Relaxed structures from a DFT study of Pd on S's site in free-standing monolayer PdS2 (pentagonal)

They can include metastable forms and reference structures, such as a clean host or a free molecule. Learned potentials proposed many of the starting structures, and made any amorphous part.

A slab (Pd25S47, charge -1, net moment 1 μB), relaxed in HSE06:
72
Lattice="16.2796 11.0471 0 -16.2796 11.0471 0 0 0 17" pbc="T T F"
S -11.89 12.32 7.579
S -6.536 12.279 7.731
S -8.142 15.059 7.741
S -1.186 1.173 7.831
S 2.685 4.002 7.79
S 4.283 6.771 7.841
S 9.698 6.772 7.788
S -13.601 9.507 7.768
S -8.145 9.496 7.774
S -2.726 9.504 7.834
S 13.527 9.549 7.784
S -1.129 12.275 7.845
S -2.718 15.033 7.78
S -1.154 17.795 7.77
S -2.751 3.97 7.872
S -6.574 6.735 7.869
S -1.145 6.74 7.852
S 2.689 9.528 7.902
S 8.103 9.538 7.895
S 9.693 12.271 7.948
S 2.691 15.048 7.941
S 8.113 15.032 7.931
S 4.244 17.808 7.913
S 4.272 12.291 7.951
Pd 4.868 3.395 8.348
Pd -14.039 11.699 8.287
Pd -8.689 11.667 8.345
Pd -0.597 3.347 8.439
Pd 7.558 6.148 8.429
Pd -11.444 8.925 8.418
Pd -6.004 8.902 8.442
Pd -3.287 11.665 8.434
Pd -5.999 14.435 8.378
Pd -3.304 17.19 8.386
Pd -0.624 19.951 8.38
Pd -3.291 6.133 8.495
Pd 2.137 6.139 8.455
Pd -8.728 6.152 8.511
Pd -0.586 8.895 8.487
Pd 4.836 8.909 8.521
Pd 10.258 8.907 8.477
Pd 2.119 11.673 8.548
Pd 12.966 11.661 8.532
Pd -0.588 14.436 8.477
Pd 2.089 17.214 8.544
Pd 7.542 11.675 8.57
Pd 4.837 14.442 8.576
Pd 10.267 14.423 8.554
S -10.856 11.11 8.912
S 1.566 2.727 9.028
S -5.443 11.068 9.029
S -9.27 13.818 8.975
S -3.86 13.824 9.036
S -5.449 16.583 9.024
S -3.858 19.337 9.027
S -5.437 5.535 9.142
S 0.001 5.495 9.074
S 5.415 5.525 9.068
S -9.289 8.328 9.065
S -3.861 8.299 9.1
S 1.555 8.28 9.128
S 6.986 8.279 9.124
S -0.036 11.05 9.129
S -0.076 16.609 9.102
S 1.517 19.41 9.063
S -3.855 2.772 9.169
S 10.818 11.033 9.192
S 5.395 11.053 9.196
S 1.542 13.825 9.173
S 6.987 13.83 9.206
S 5.403 16.609 9.167
Pd -0.062 0.12 9.421

A slab (Pd25S47), relaxed in rev-vdW-DF2:
72
Lattice="16.3053 11.1023 0 -16.3053 11.1023 0 0 0 17" pbc="T T F"
S 13.544 9.578 7.627
S -1.135 17.857 7.619
S 9.713 6.799 7.679
S -13.615 9.572 7.693
S -6.572 12.322 7.713
S -11.994 12.351 7.683
S -8.174 15.118 7.685
S -2.731 15.082 7.67
S -1.08 1.186 7.766
S -2.721 3.984 7.828
S 2.699 4.033 7.758
S -6.573 6.766 7.833
S -1.133 6.774 7.813
S 4.286 6.808 7.774
S -8.17 9.547 7.766
S -2.731 9.546 7.784
S 2.694 9.581 7.834
S 8.123 9.584 7.784
S -1.129 12.328 7.776
S 9.738 12.34 7.838
S 4.276 17.891 7.847
S 4.29 12.358 7.86
S 2.696 15.142 7.877
S 8.145 15.112 7.871
Pd -0.628 20.016 8.231
Pd -14.141 11.749 8.292
Pd -6.017 14.494 8.333
Pd -3.299 17.256 8.273
Pd -0.563 3.372 8.447
Pd 4.861 3.402 8.363
Pd 2.141 6.175 8.45
Pd 7.572 6.172 8.369
Pd -6.014 8.938 8.441
Pd 10.289 8.941 8.377
Pd -11.463 8.961 8.418
Pd -8.731 11.722 8.374
Pd -3.296 11.715 8.404
Pd 13.053 11.697 8.447
Pd -0.59 14.502 8.411
Pd -8.734 6.175 8.498
Pd -3.288 6.155 8.472
Pd -0.58 8.94 8.463
Pd 4.855 8.955 8.462
Pd 2.13 11.737 8.499
Pd 7.576 11.727 8.494
Pd 4.852 14.514 8.529
Pd 10.308 14.485 8.512
Pd 2.108 17.31 8.492
S -3.846 19.412 8.935
S 5.425 5.551 9.048
S -10.897 11.129 9.024
S -9.283 13.887 9.007
S -3.865 13.887 9.007
S -5.447 16.656 8.959
S -0.073 16.689 9.037
S 1.493 19.532 9.016
S 1.604 2.743 9.054
S -3.825 2.752 9.148
S -0.006 5.536 9.116
S -3.858 8.324 9.103
S 1.573 8.329 9.131
S 7.018 8.319 9.078
S -9.306 8.351 9.1
S -5.457 11.111 9.054
S -0.033 11.106 9.119
S 5.42 11.105 9.149
S 10.88 11.073 9.099
S -5.437 5.546 9.151
S 1.544 13.897 9.151
S 7.012 13.882 9.175
S 5.414 16.678 9.169
Pd 16.193 11.15 9.381

A slab (Pd61S119), relaxed in r2SCAN+rVV10:
180
Lattice="32.4444 0 0 0 27.6292 0 0 0 17" pbc="T T F"
S 31.31 23.3 7.624
S 29.688 26.105 7.637
S 4.29 1.248 7.7
S 8.1 4.005 7.747
S 25.897 17.791 7.735
S 29.714 20.536 7.677
S 24.295 20.561 7.725
S 25.883 23.332 7.7
S 2.665 26.11 7.699
S 9.687 1.233 7.761
S 15.092 1.231 7.786
S 20.506 1.228 7.809
S 25.923 1.221 7.838
S 31.377 1.176 7.781
S 2.683 4.01 7.778
S 13.503 3.996 7.783
S 18.917 3.99 7.812
S 20.511 6.747 7.823
S 31.322 6.74 7.838
S 4.271 6.771 7.787
S 9.69 6.766 7.772
S 15.097 6.756 7.791
S 2.676 9.524 7.826
S 8.09 9.53 7.792
S 13.5 9.522 7.791
S 18.912 9.512 7.807
S 24.323 9.501 7.83
S 29.723 9.502 7.832
S 4.27 12.292 7.82
S 9.679 12.29 7.8
S 15.091 12.281 7.792
S 20.502 12.271 7.797
S 25.911 12.262 7.807
S 31.316 12.272 7.818
S 13.493 15.048 7.793
S 18.903 15.038 7.782
S 24.309 15.027 7.772
S 29.719 15.03 7.785
S 2.675 15.06 7.83
S 8.081 15.056 7.814
S 4.262 17.831 7.841
S 9.671 17.816 7.81
S 15.084 17.807 7.786
S 20.492 17.8 7.766
S 31.316 17.798 7.774
S 8.073 20.582 7.823
S 13.489 20.574 7.788
S 18.898 20.569 7.77
S 4.244 23.344 7.841
S 9.668 23.336 7.797
S 15.083 23.334 7.784
S 20.492 23.332 7.772
S 8.082 26.099 7.771
S 13.494 26.099 7.783
S 18.905 26.097 7.787
S 24.304 26.102 7.78
S 24.34 3.98 7.861
S 29.74 3.96 7.853
S 25.924 6.731 7.864
S 2.664 20.606 7.864
Pd 31.813 25.45 8.229
Pd 2.15 0.648 8.297
Pd 29.156 22.702 8.277
Pd 7.532 0.63 8.394
Pd 12.94 0.622 8.427
Pd 18.352 0.617 8.442
Pd 4.837 3.393 8.379
Pd 10.242 3.387 8.407
Pd 15.649 3.382 8.437
Pd 12.945 6.148 8.43
Pd 7.54 6.152 8.41
Pd 4.831 8.916 8.449
Pd 10.24 8.915 8.433
Pd 15.648 8.908 8.441
Pd 12.941 11.674 8.439
Pd 18.351 11.667 8.443
Pd 10.233 14.441 8.449
Pd 15.643 14.434 8.436
Pd 21.052 14.428 8.43
Pd 26.459 14.424 8.427
Pd 12.936 17.201 8.439
Pd 18.346 17.194 8.422
Pd 23.752 17.187 8.399
Pd 29.159 17.19 8.4
Pd 15.64 19.96 8.428
Pd 21.048 19.954 8.407
Pd 26.45 19.951 8.353
Pd 31.849 19.964 8.402
Pd 12.934 22.727 8.433
Pd 18.345 22.721 8.422
Pd 23.749 22.714 8.384
Pd 4.811 25.506 8.411
Pd 10.23 25.49 8.427
Pd 15.642 25.485 8.43
Pd 21.052 25.479 8.431
Pd 26.457 25.47 8.378
Pd 23.765 0.612 8.468
Pd 29.212 0.586 8.453
Pd 21.063 3.375 8.47
Pd 26.487 3.359 8.511
Pd 31.889 3.355 8.462
Pd 2.133 6.146 8.456
Pd 18.356 6.141 8.456
Pd 23.771 6.132 8.497
Pd 29.18 6.122 8.495
Pd 21.059 8.901 8.465
Pd 26.47 8.891 8.488
Pd 31.871 8.899 8.479
Pd 2.125 11.676 8.473
Pd 7.532 11.679 8.45
Pd 23.761 11.66 8.454
Pd 29.167 11.661 8.463
Pd 4.824 14.445 8.468
Pd 31.864 14.431 8.455
Pd 2.114 17.213 8.476
Pd 7.524 17.208 8.466
Pd 4.814 19.982 8.497
Pd 10.228 19.967 8.452
Pd 7.518 22.738 8.457
Pd 2.088 22.764 8.482
S 28.619 24.849 8.933
S 5.371 0.034 9.021
S 6.984 2.782 9.033
S 27.009 16.586 9.044
S 23.202 19.343 9.036
S 28.6 19.352 9.002
S 27.019 22.107 8.966
S 32.36 22.144 9.023
S 1.484 24.979 9.009
S 10.787 0.015 9.064
S 16.2 0.007 9.079
S 1.602 2.735 9.06
S 28.647 2.734 9.15
S 12.385 2.775 9.07
S 17.795 2.768 9.094
S 23.208 2.758 9.134
S 5.393 5.536 9.054
S 10.793 5.537 9.065
S 16.202 5.533 9.088
S 21.614 5.525 9.124
S 32.441 5.513 9.12
S 1.577 8.294 9.123
S 6.983 8.299 9.078
S 12.388 8.299 9.08
S 17.794 8.294 9.097
S 23.205 8.289 9.125
S 28.62 8.281 9.132
S 5.387 11.066 9.104
S 10.793 11.065 9.087
S 16.201 11.061 9.087
S 21.61 11.057 9.101
S 27.02 11.052 9.114
S 32.423 11.057 9.119
S 1.565 13.83 9.117
S 6.975 13.83 9.105
S 12.384 13.826 9.087
S 17.793 13.822 9.079
S 23.201 13.818 9.078
S 28.605 13.82 9.087
S 5.378 16.597 9.119
S 10.79 16.593 9.096
S 16.199 16.587 9.077
S 21.606 16.584 9.062
S 32.405 16.591 9.096
S 17.791 19.347 9.066
S 1.534 19.366 9.121
S 6.969 19.36 9.119
S 12.381 19.354 9.084
S 5.375 22.136 9.132
S 10.786 22.121 9.09
S 16.197 22.111 9.074
S 21.607 22.104 9.055
S 6.96 24.9 9.076
S 12.379 24.88 9.075
S 17.791 24.872 9.074
S 23.203 24.859 9.062
S 21.61 27.626 9.097
S 27.045 27.596 9.087
S 27.039 5.511 9.159
Pd 32.346 0.027 9.376

A slab (Pd25S47, charge -1, net moment 1 μB), relaxed in r2SCAN+rVV10:
72
Lattice="16.2222 11.0517 0 -16.2222 11.0517 0 0 0 17" pbc="T T F"
S -1.22 1.273 7.617
S 13.512 9.53 7.821
S -11.881 12.298 7.806
S -2.759 4.015 7.876
S 2.684 4 7.912
S 9.675 6.762 7.938
S -13.544 9.494 7.896
S -6.518 12.278 7.941
S -8.123 15.05 7.927
S -1.124 17.764 7.895
S -6.544 6.748 8.011
S -1.126 6.761 7.967
S 4.277 6.769 7.998
S -8.124 9.506 7.971
S -2.72 9.515 8.006
S 8.081 9.532 8.028
S -1.115 12.271 8.031
S 9.674 12.273 8.037
S -2.709 15.018 7.951
S 2.682 9.524 8.07
S 4.272 12.286 8.114
S 2.683 15.04 8.102
S 8.078 15.038 8.06
S 4.251 17.806 8.058
Pd -0.608 3.365 8.438
Pd -14.032 11.669 8.404
Pd 4.84 3.383 8.541
Pd 12.956 11.675 8.515
Pd -3.277 17.185 8.535
Pd -0.58 19.931 8.458
Pd -3.275 6.145 8.613
Pd 2.127 6.129 8.612
Pd 7.536 6.142 8.606
Pd -11.394 8.919 8.602
Pd -5.98 8.905 8.638
Pd 10.248 8.905 8.595
Pd -8.672 11.671 8.573
Pd -3.275 11.667 8.642
Pd -5.979 14.436 8.586
Pd -8.691 6.147 8.679
Pd -0.577 8.898 8.665
Pd 4.832 8.905 8.696
Pd 2.119 11.667 8.74
Pd 7.535 11.671 8.719
Pd -0.578 14.43 8.674
Pd 4.831 14.436 8.749
Pd 10.244 14.426 8.651
Pd 2.092 17.213 8.697
S 1.523 2.687 9.11
S -3.799 19.357 9.136
S -3.8 2.77 9.201
S -0.02 5.478 9.21
S -10.841 11.093 9.165
S -9.24 13.822 9.208
S -5.423 16.591 9.218
S 1.528 19.423 9.23
Pd -0.19 0.208 9.286
S -5.411 5.524 9.284
S 5.389 5.517 9.257
S -9.246 8.317 9.283
S -3.834 8.294 9.297
S 1.561 8.264 9.319
S 6.987 8.277 9.305
S -0.035 11.044 9.346
S 10.836 11.039 9.28
S -5.431 11.064 9.263
S -3.838 13.828 9.259
S -0.07 16.607 9.287
S 5.393 11.047 9.383
S 1.556 13.823 9.381
S 6.988 13.825 9.379
S 5.385 16.605 9.353

A slab (Pd25S47, charge -1, net moment 1 μB), relaxed in rev-vdW-DF2:
72
Lattice="16.3053 11.1023 0 -16.3053 11.1023 0 0 0 17" pbc="T T F"
S -1.217 1.275 7.633
S 13.58 9.578 7.786
S -11.954 12.359 7.779
S -2.769 4.031 7.863
S 2.701 4.029 7.88
S -1.137 6.795 7.944
S 9.717 6.796 7.894
S -13.613 9.544 7.862
S -8.166 9.554 7.943
S -6.559 12.336 7.909
S -8.165 15.122 7.89
S -2.722 15.09 7.912
S -1.136 17.853 7.857
S -6.582 6.782 7.987
S 4.292 6.808 7.965
S -2.733 9.563 7.978
S 2.695 9.573 8.042
S 8.121 9.581 7.988
S -1.127 12.332 8.001
S 9.718 12.335 8.003
S 8.122 15.112 8.032
S 4.266 17.893 8.024
S 4.287 12.348 8.081
S 2.696 15.115 8.072
Pd -0.61 3.383 8.435
Pd -14.111 11.726 8.378
Pd -0.587 20.024 8.433
Pd 4.862 3.402 8.516
Pd -8.722 11.726 8.55
Pd 13.02 11.727 8.506
Pd -3.298 17.265 8.503
Pd -3.294 6.173 8.598
Pd 2.136 6.162 8.595
Pd 7.572 6.172 8.575
Pd -6.014 8.947 8.62
Pd -0.583 8.941 8.648
Pd 10.296 8.945 8.562
Pd -11.456 8.962 8.578
Pd -3.295 11.723 8.619
Pd -6.014 14.503 8.557
Pd -0.585 14.5 8.65
Pd 10.294 14.493 8.635
Pd -8.739 6.177 8.659
Pd 4.854 8.949 8.672
Pd 2.126 11.724 8.719
Pd 7.571 11.726 8.693
Pd 4.852 14.504 8.727
Pd 2.1 17.295 8.674
S 1.534 2.702 9.099
S -3.827 19.443 9.115
S -3.827 2.776 9.204
S -0.017 5.504 9.207
S 5.418 5.542 9.238
S -10.899 11.142 9.152
S -9.294 13.885 9.191
S -3.864 13.892 9.239
S -5.451 16.666 9.192
S 1.529 19.515 9.216
Pd -0.196 0.207 9.312
S -5.437 5.547 9.279
S -3.859 8.331 9.286
S 1.563 8.302 9.312
S 7.018 8.314 9.283
S -9.302 8.353 9.27
S -5.459 11.114 9.25
S -0.036 11.095 9.335
S 10.89 11.085 9.261
S -0.07 16.686 9.267
S 5.412 16.68 9.339
S 5.422 11.097 9.367
S 1.557 13.887 9.367
S 7.017 13.887 9.364

A slab (Pd61S119, charge -1, net moment 1 μB), relaxed in r2SCAN+rVV10:
180
Lattice="32.4444 0 0 0 27.6292 0 0 0 17" pbc="T T F"
S 31.295 1.226 7.73
S 29.72 20.538 7.737
S 31.305 23.294 7.686
S 29.712 26.119 7.66
S 4.353 1.264 7.76
S 29.71 3.984 7.846
S 24.3 15.029 7.849
S 25.889 17.791 7.798
S 24.287 20.564 7.797
S 25.874 23.328 7.754
S 2.683 26.096 7.797
S 25.903 1.22 7.895
S 2.696 4.007 7.852
S 24.313 3.987 7.938
S 25.91 6.736 7.929
S 31.324 6.749 7.88
S 4.292 6.773 7.92
S 2.687 9.525 7.942
S 24.308 9.503 7.915
S 29.718 9.51 7.892
S 20.487 12.272 7.939
S 25.901 12.262 7.875
S 31.319 12.272 7.895
S 18.889 15.041 7.949
S 29.723 15.031 7.852
S 20.476 17.802 7.907
S 31.318 17.793 7.851
S 18.883 20.573 7.949
S 20.475 23.333 7.924
S 24.29 26.108 7.852
S 9.711 1.241 7.976
S 15.093 1.232 8.027
S 20.49 1.227 7.972
S 8.114 4.006 7.952
S 13.503 3.996 8.027
S 18.901 3.991 7.998
S 20.496 6.747 7.977
S 9.698 6.77 7.997
S 15.093 6.758 8.021
S 8.095 9.53 8.006
S 13.496 9.523 8.025
S 18.898 9.513 7.978
S 4.28 12.293 7.985
S 9.682 12.294 8.034
S 15.083 12.285 8.014
S 2.686 15.051 7.971
S 8.087 15.055 8.042
S 13.487 15.05 8.032
S 4.269 17.824 8.01
S 15.076 17.812 8.016
S 2.68 20.582 7.97
S 8.083 20.576 8.037
S 13.486 20.575 8.037
S 9.679 23.341 8.023
S 15.08 23.337 8.026
S 4.249 23.352 7.975
S 8.101 26.098 7.972
S 13.495 26.099 8.035
S 18.89 26.1 7.98
S 9.674 17.818 8.05
Pd 2.202 0.634 8.338
Pd 29.151 22.706 8.325
Pd 31.837 25.446 8.282
Pd 31.857 3.368 8.443
Pd 26.446 19.953 8.411
Pd 26.454 25.471 8.415
Pd 29.18 0.605 8.455
Pd 4.848 3.397 8.502
Pd 2.137 6.142 8.53
Pd 29.176 6.131 8.533
Pd 31.865 8.9 8.543
Pd 23.756 11.662 8.544
Pd 29.164 11.665 8.525
Pd 26.453 14.425 8.49
Pd 31.86 14.429 8.543
Pd 23.75 17.188 8.482
Pd 29.155 17.19 8.46
Pd 21.046 19.955 8.539
Pd 31.848 19.96 8.479
Pd 23.746 22.717 8.466
Pd 4.821 25.511 8.542
Pd 7.549 0.631 8.577
Pd 18.349 0.62 8.646
Pd 23.757 0.616 8.559
Pd 10.25 3.393 8.638
Pd 21.057 3.376 8.617
Pd 26.47 3.363 8.551
Pd 18.353 6.144 8.647
Pd 23.763 6.137 8.592
Pd 7.542 6.152 8.609
Pd 4.83 8.915 8.605
Pd 21.055 8.902 8.603
Pd 26.463 8.895 8.553
Pd 2.123 11.672 8.593
Pd 18.348 11.669 8.62
Pd 4.825 14.442 8.648
Pd 21.049 14.43 8.559
Pd 2.106 17.203 8.604
Pd 18.343 17.195 8.603
Pd 7.521 22.735 8.649
Pd 18.343 22.722 8.618
Pd 2.077 22.755 8.567
Pd 21.049 25.479 8.574
Pd 12.945 0.624 8.675
Pd 15.651 3.385 8.671
Pd 12.945 6.149 8.669
Pd 10.24 8.917 8.663
Pd 15.648 8.911 8.66
Pd 7.531 11.678 8.663
Pd 12.94 11.675 8.675
Pd 10.234 14.443 8.69
Pd 15.643 14.437 8.652
Pd 7.523 17.207 8.687
Pd 12.934 17.202 8.684
Pd 4.817 19.976 8.655
Pd 10.231 19.969 8.692
Pd 15.641 19.962 8.658
Pd 12.935 22.728 8.683
Pd 10.238 25.495 8.659
Pd 15.646 25.487 8.67
S 27.011 22.11 9.022
S 28.628 24.868 8.953
S 5.369 0.052 9.129
S 1.556 2.709 9.073
S 32.439 5.5 9.148
S 28.601 13.824 9.147
S 27.005 16.587 9.103
S 23.213 19.346 9.123
S 28.598 19.356 9.054
S 32.343 22.142 9.095
S 1.492 24.97 9.095
S 27.038 27.592 9.134
S 28.635 2.746 9.151
S 6.973 2.78 9.212
S 23.214 2.762 9.236
S 5.381 5.537 9.214
S 27.04 5.509 9.202
S 1.561 8.282 9.203
S 23.211 8.294 9.23
S 28.615 8.288 9.189
S 21.617 11.059 9.225
S 27.019 11.054 9.175
S 32.413 11.052 9.203
S 1.551 13.822 9.235
S 23.208 13.823 9.171
S 21.616 16.585 9.18
S 32.389 16.588 9.191
S 1.529 19.362 9.218
S 21.619 22.103 9.18
S 23.215 24.863 9.152
S 21.62 27.622 9.235
S 10.788 0.022 9.298
S 16.207 0.009 9.315
Pd 32.337 0.071 9.326
S 12.387 2.777 9.318
S 17.804 2.771 9.304
S 10.791 5.543 9.3
S 16.209 5.537 9.311
S 21.622 5.526 9.259
S 6.969 8.293 9.272
S 12.386 8.3 9.316
S 17.802 8.299 9.29
S 5.375 11.062 9.282
S 10.791 11.067 9.324
S 16.207 11.064 9.297
S 6.966 13.826 9.318
S 12.385 13.826 9.328
S 17.802 13.824 9.265
S 5.367 16.596 9.308
S 10.787 16.595 9.34
S 16.206 16.588 9.291
S 17.802 19.347 9.263
S 6.961 19.363 9.326
S 12.382 19.355 9.336
S 5.361 22.141 9.278
S 10.782 22.125 9.328
S 16.205 22.112 9.303
S 6.956 24.902 9.256
S 12.381 24.882 9.329
S 17.803 24.872 9.287
